Relaxed structures from a DFT study of CH3C(O)CC(CH3)O adsorbed on Al/Ni-terminated NiAl(110)

They can include metastable forms and reference structures, such as a clean host or a free molecule. Learned potentials proposed many of the starting structures, and made any amorphous part.

A slab (Al32C5H6Ni32O2), relaxed in rev-vdW-DF2 with the first 32 atoms held:
77
Lattice="9.9787 0 0 -3.3262 9.408 0 0 0 25" pbc="T T F"
Ni 0 0 6
Al 2.495 0 6
Ni 4.989 0 6
Al 7.484 0 6
Al -0.832 2.352 6
Ni 1.663 2.352 6
Al 4.158 2.352 6
Ni 6.652 2.352 6
Ni -1.663 4.704 6
Al 0.832 4.704 6
Ni 3.326 4.704 6
Al 5.821 4.704 6
Al -2.495 7.056 6
Ni 0 7.056 6
Al 2.495 7.056 6
Ni 4.989 7.056 6
Al 0.832 1.176 8.037
Ni 3.326 1.176 8.037
Al 5.821 1.176 8.037
Ni 8.316 1.176 8.037
Ni 0 3.528 8.037
Al 2.495 3.528 8.037
Ni 4.989 3.528 8.037
Al 7.484 3.528 8.037
Al -0.832 5.88 8.037
Ni 1.663 5.88 8.037
Al 4.158 5.88 8.037
Ni 6.653 5.88 8.037
Ni -1.663 8.232 8.037
Al 0.832 8.232 8.037
Ni 3.326 8.232 8.037
Al 5.821 8.232 8.037
Ni 0.002 0.017 10.008
Al 7.49 0.006 10.041
Ni 1.639 2.32 9.994
Al 4.138 2.332 10.039
Al 9.116 2.345 10.021
Al 0.827 4.69 10.036
Ni 0.018 7.052 10.048
Al 2.517 7.075 10.017
Al -0.819 9.406 10.028
Ni 1.675 9.398 10.014
Ni 6.625 2.377 10.082
Ni -1.661 4.724 10.126
Ni 3.346 4.704 10.061
Al 5.832 4.709 10.132
Ni 5.024 7.031 10.107
Al -2.473 7.073 10.059
Ni -0.043 3.457 11.904
Ni 1.699 5.9 11.884
Ni 3.285 1.14 11.975
Ni 8.307 1.188 11.979
Ni 4.875 3.372 11.995
Ni -1.6 8.302 11.963
Ni 3.35 8.256 11.964
Al 2.393 3.485 12.083
Al 4.085 5.914 12.142
Ni 6.789 6.022 12.071
Al 5.849 8.288 12.132
Al 5.803 1.145 12.169
Al 0.815 1.171 12.178
Al 7.447 3.505 12.214
Al 0.873 8.246 12.168
Al -0.721 5.929 12.263
O 4.652 4.835 13.537
C 7.058 4.883 13.755
C 5.796 5.382 14.066
O -0.687 5.529 14.111
C -1.784 5.065 14.592
H 4.707 7.033 14.928
C 5.518 6.338 15.194
H 6.409 6.917 15.469
H -1.125 3.66 16.032
C 8.233 4.572 16.004
H 5.172 5.764 16.072
H 7.236 4.327 16.385
H -1.256 5.316 16.649

A slab (Al32C5H6Ni32O2), relaxed in rev-vdW-DF2 with the first 32 atoms held:
77
Lattice="9.9787 0 0 -3.3262 9.408 0 0 0 25" pbc="T T F"
Ni 0 0 6
Al 2.495 0 6
Ni 4.989 0 6
Al 7.484 0 6
Al -0.832 2.352 6
Ni 1.663 2.352 6
Al 4.158 2.352 6
Ni 6.652 2.352 6
Ni -1.663 4.704 6
Al 0.832 4.704 6
Ni 3.326 4.704 6
Al 5.821 4.704 6
Al -2.495 7.056 6
Ni 0 7.056 6
Al 2.495 7.056 6
Ni 4.989 7.056 6
Al 0.832 1.176 8.037
Ni 3.326 1.176 8.037
Al 5.821 1.176 8.037
Ni 8.316 1.176 8.037
Ni 0 3.528 8.037
Al 2.495 3.528 8.037
Ni 4.989 3.528 8.037
Al 7.484 3.528 8.037
Al -0.832 5.88 8.037
Ni 1.663 5.88 8.037
Al 4.158 5.88 8.037
Ni 6.653 5.88 8.037
Ni -1.663 8.232 8.037
Al 0.832 8.232 8.037
Ni 3.326 8.232 8.037
Al 5.821 8.232 8.037
Ni 0.007 0.012 10.019
Ni 1.665 2.336 10.019
Al 4.153 2.343 10.041
Al -0.823 2.374 10.019
Ni -1.664 4.72 10.019
Al 0.824 4.682 10.019
Al 5.826 4.713 10.04
Ni -0.007 7.043 10.019
Al -2.499 7.07 10.039
Al -0.827 9.394 10.038
Ni 5.014 0.004 10.093
Ni 6.654 2.337 10.07
Ni 3.325 4.719 10.07
Al 2.495 7.058 10.084
Ni 4.964 7.052 10.093
Al 4.158 9.406 10.084
Ni 3.315 1.141 11.949
Ni 8.396 1.267 11.921
Ni 4.991 3.53 11.914
Ni 1.584 5.788 11.921
Ni 6.664 5.913 11.949
Ni 0.001 3.528 11.969
Ni -1.662 8.232 11.982
Al 2.498 3.484 12.148
Al 7.483 3.572 12.149
Al 0.825 8.193 12.129
Ni 3.328 8.231 12.065
Al 5.83 8.27 12.129
Al 0.849 1.178 12.174
Al -0.847 5.878 12.174
Al 5.813 1.207 12.287
Al 4.167 5.849 12.291
C 3.323 8.232 14.044
O 6.106 1.121 14.102
O 3.871 5.937 14.108
C 6.498 0.049 14.727
C 3.477 7.01 14.73
C 6.864 0.334 16.161
H 7.362 1.313 16.187
H 2.61 5.751 16.193
C 3.112 6.729 16.165
H 2.458 7.484 16.607
H 4.197 8.99 16.604
H 5.953 0.424 16.776
H 4.024 6.635 16.778

A slab (Al32C5H6Ni32O2), relaxed in rev-vdW-DF2 with the first 32 atoms held:
77
Lattice="9.9787 0 0 -3.3262 9.408 0 0 0 25" pbc="T T F"
Ni 0 0 6
Al 2.495 0 6
Ni 4.989 0 6
Al 7.484 0 6
Al -0.832 2.352 6
Ni 1.663 2.352 6
Al 4.158 2.352 6
Ni 6.652 2.352 6
Ni -1.663 4.704 6
Al 0.832 4.704 6
Ni 3.326 4.704 6
Al 5.821 4.704 6
Al -2.495 7.056 6
Ni 0 7.056 6
Al 2.495 7.056 6
Ni 4.989 7.056 6
Al 0.832 1.176 8.037
Ni 3.326 1.176 8.037
Al 5.821 1.176 8.037
Ni 8.316 1.176 8.037
Ni 0 3.528 8.037
Al 2.495 3.528 8.037
Ni 4.989 3.528 8.037
Al 7.484 3.528 8.037
Al -0.832 5.88 8.037
Ni 1.663 5.88 8.037
Al 4.158 5.88 8.037
Ni 6.653 5.88 8.037
Ni -1.663 8.232 8.037
Al 0.832 8.232 8.037
Ni 3.326 8.232 8.037
Al 5.821 8.232 8.037
Ni 0.009 0.011 10.019
Al 2.512 0.015 10.02
Ni 5.005 0.004 10.019
Al 7.498 0 10.039
Ni 1.647 2.347 10.019
Al 4.139 2.336 10.018
Ni 6.643 2.341 10.019
Al 9.132 2.351 10.038
Al 0.825 4.696 10.041
Al 2.502 7.064 10.04
Ni -1.667 4.729 10.093
Ni 3.341 4.707 10.07
Al 5.823 4.705 10.084
Ni 4.995 7.031 10.093
Ni -0.014 7.053 10.069
Al 7.482 7.055 10.084
Ni 4.928 3.42 11.919
Ni -0.03 3.505 11.948
Ni 1.665 5.882 11.914
Ni -1.604 8.337 11.923
Ni 3.354 8.253 11.95
Ni 3.326 1.176 11.969
Ni 8.316 1.177 11.982
Al 2.452 3.515 12.147
Al 7.449 3.508 12.129
Ni 6.652 5.88 12.066
Al 0.873 8.245 12.15
Al 5.854 8.252 12.129
Al 0.828 1.192 12.174
Al 5.825 1.16 12.174
Al -0.799 5.884 12.287
Al 4.127 5.879 12.289
C 6.657 5.847 14.045
O 4.309 5.613 14.103
O -0.977 6.107 14.105
C 5.45 5.585 14.727
C -2.117 6.098 14.733
H 4.516 4.365 16.182
C 5.299 5.136 16.158
C -1.967 6.493 16.18
H -1.181 7.259 16.236
H 6.219 4.731 16.589
H 7.093 6.883 16.625
H -1.617 5.633 16.774
H 4.945 5.971 16.784

A slab (Al32C5H6Ni32O2), relaxed in rev-vdW-DF2 with the first 32 atoms held:
77
Lattice="9.9787 0 0 -3.3262 9.408 0 0 0 25" pbc="T T F"
Ni 0 0 6
Al 2.495 0 6
Ni 4.989 0 6
Al 7.484 0 6
Al -0.832 2.352 6
Ni 1.663 2.352 6
Al 4.158 2.352 6
Ni 6.652 2.352 6
Ni -1.663 4.704 6
Al 0.832 4.704 6
Ni 3.326 4.704 6
Al 5.821 4.704 6
Al -2.495 7.056 6
Ni 0 7.056 6
Al 2.495 7.056 6
Ni 4.989 7.056 6
Al 0.832 1.176 8.037
Ni 3.326 1.176 8.037
Al 5.821 1.176 8.037
Ni 8.316 1.176 8.037
Ni 0 3.528 8.037
Al 2.495 3.528 8.037
Ni 4.989 3.528 8.037
Al 7.484 3.528 8.037
Al -0.832 5.88 8.037
Ni 1.663 5.88 8.037
Al 4.158 5.88 8.037
Ni 6.653 5.88 8.037
Ni -1.663 8.232 8.037
Al 0.832 8.232 8.037
Ni 3.326 8.232 8.037
Al 5.821 8.232 8.037
Al 2.489 0.006 10.02
Ni 4.99 0.001 10.018
Al 4.167 2.341 10.037
Al 5.81 4.716 10.02
Ni 4.975 7.074 10.006
Al 7.475 7.066 10.029
Al 4.143 9.403 10.035
Ni 6.649 9.4 10.013
Al -0.826 2.36 10.081
Ni 1.675 2.381 10.063
Ni 6.672 2.365 10.055
Al 0.82 4.713 10.052
Ni 3.282 4.673 10.113
Ni 8.311 4.704 10.134
Ni -0.008 7.037 10.059
Al 2.486 7.046 10.068
Ni 3.335 1.145 11.946
Ni 8.273 1.112 11.938
Ni 5.013 3.535 11.914
Ni 6.609 5.921 11.922
Ni -1.684 8.278 11.945
Ni 0.153 3.454 11.999
Ni 3.317 8.244 11.983
Al 0.828 1.142 12.125
Ni 1.588 5.95 12.068
Al 4.167 5.904 12.103
Al 0.822 8.28 12.119
Al 5.806 1.184 12.171
Al -0.936 6.002 12.194
Al 5.808 8.236 12.17
Al 2.607 3.417 12.34
Al 7.435 3.547 12.255
C 0.225 4.9 13.479
O 8.124 3.718 13.931
O 2.494 4.226 14
C 1.574 5.205 14.011
C -0.553 3.895 14.144
C 1.722 6.194 15.136
H 0.986 7.005 15.061
H 2.734 6.62 15.16
H -0.414 2.131 15.33
C -0.075 3.176 15.376
H 1.011 3.205 15.502
H 1.558 5.658 16.09
H -0.566 3.634 16.251

A slab (Al32C5H6Ni32O2), relaxed in rev-vdW-DF2 with the first 32 atoms held:
77
Lattice="9.9787 0 0 -3.3262 9.408 0 0 0 25" pbc="T T F"
Ni 0 0 6
Al 2.495 0 6
Ni 4.989 0 6
Al 7.484 0 6
Al -0.832 2.352 6
Ni 1.663 2.352 6
Al 4.158 2.352 6
Ni 6.652 2.352 6
Ni -1.663 4.704 6
Al 0.832 4.704 6
Ni 3.326 4.704 6
Al 5.821 4.704 6
Al -2.495 7.056 6
Ni 0 7.056 6
Al 2.495 7.056 6
Ni 4.989 7.056 6
Al 0.832 1.176 8.037
Ni 3.326 1.176 8.037
Al 5.821 1.176 8.037
Ni 8.316 1.176 8.037
Ni 0 3.528 8.037
Al 2.495 3.528 8.037
Ni 4.989 3.528 8.037
Al 7.484 3.528 8.037
Al -0.832 5.88 8.037
Ni 1.663 5.88 8.037
Al 4.158 5.88 8.037
Ni 6.653 5.88 8.037
Ni -1.663 8.232 8.037
Al 0.832 8.232 8.037
Ni 3.326 8.232 8.037
Al 5.821 8.232 8.037
Ni 0.007 0.012 10.019
Ni 1.664 2.335 10.018
Al 4.153 2.344 10.042
Al -0.824 2.373 10.021
Ni -1.665 4.719 10.019
Al 0.823 4.681 10.018
Al 5.826 4.714 10.04
Ni -0.007 7.043 10.019
Al -2.499 7.069 10.039
Al -0.827 9.393 10.037
Ni 5.014 0.005 10.093
Ni 6.655 2.338 10.069
Ni 3.325 4.72 10.07
Al 2.495 7.059 10.083
Ni 4.964 7.053 10.093
Al 4.158 9.406 10.084
Ni 3.314 1.139 11.947
Ni 8.394 1.265 11.924
Ni 4.992 3.532 11.914
Ni 1.581 5.785 11.917
Ni 0.001 3.527 11.969
Ni 6.663 5.912 11.95
Ni -1.662 8.232 11.982
Al 2.498 3.482 12.146
Al 0.825 8.192 12.129
Ni 3.326 8.23 12.066
Al 5.83 8.269 12.129
Al 0.848 1.177 12.174
Al 7.484 3.57 12.151
Al -0.848 5.878 12.174
Al 5.815 1.208 12.285
Al 4.168 5.851 12.29
C 3.261 8.218 14.044
O 6.063 1.11 14.106
O 3.837 5.929 14.101
C 6.418 0.027 14.735
C 3.412 6.989 14.723
C 3.013 6.688 16.145
C 6.713 0.29 16.19
H 2.548 5.692 16.153
H 7.17 1.287 16.262
H 2.318 7.417 16.568
H 4.053 8.96 16.642
H 5.774 0.327 16.767
H 3.908 6.627 16.786
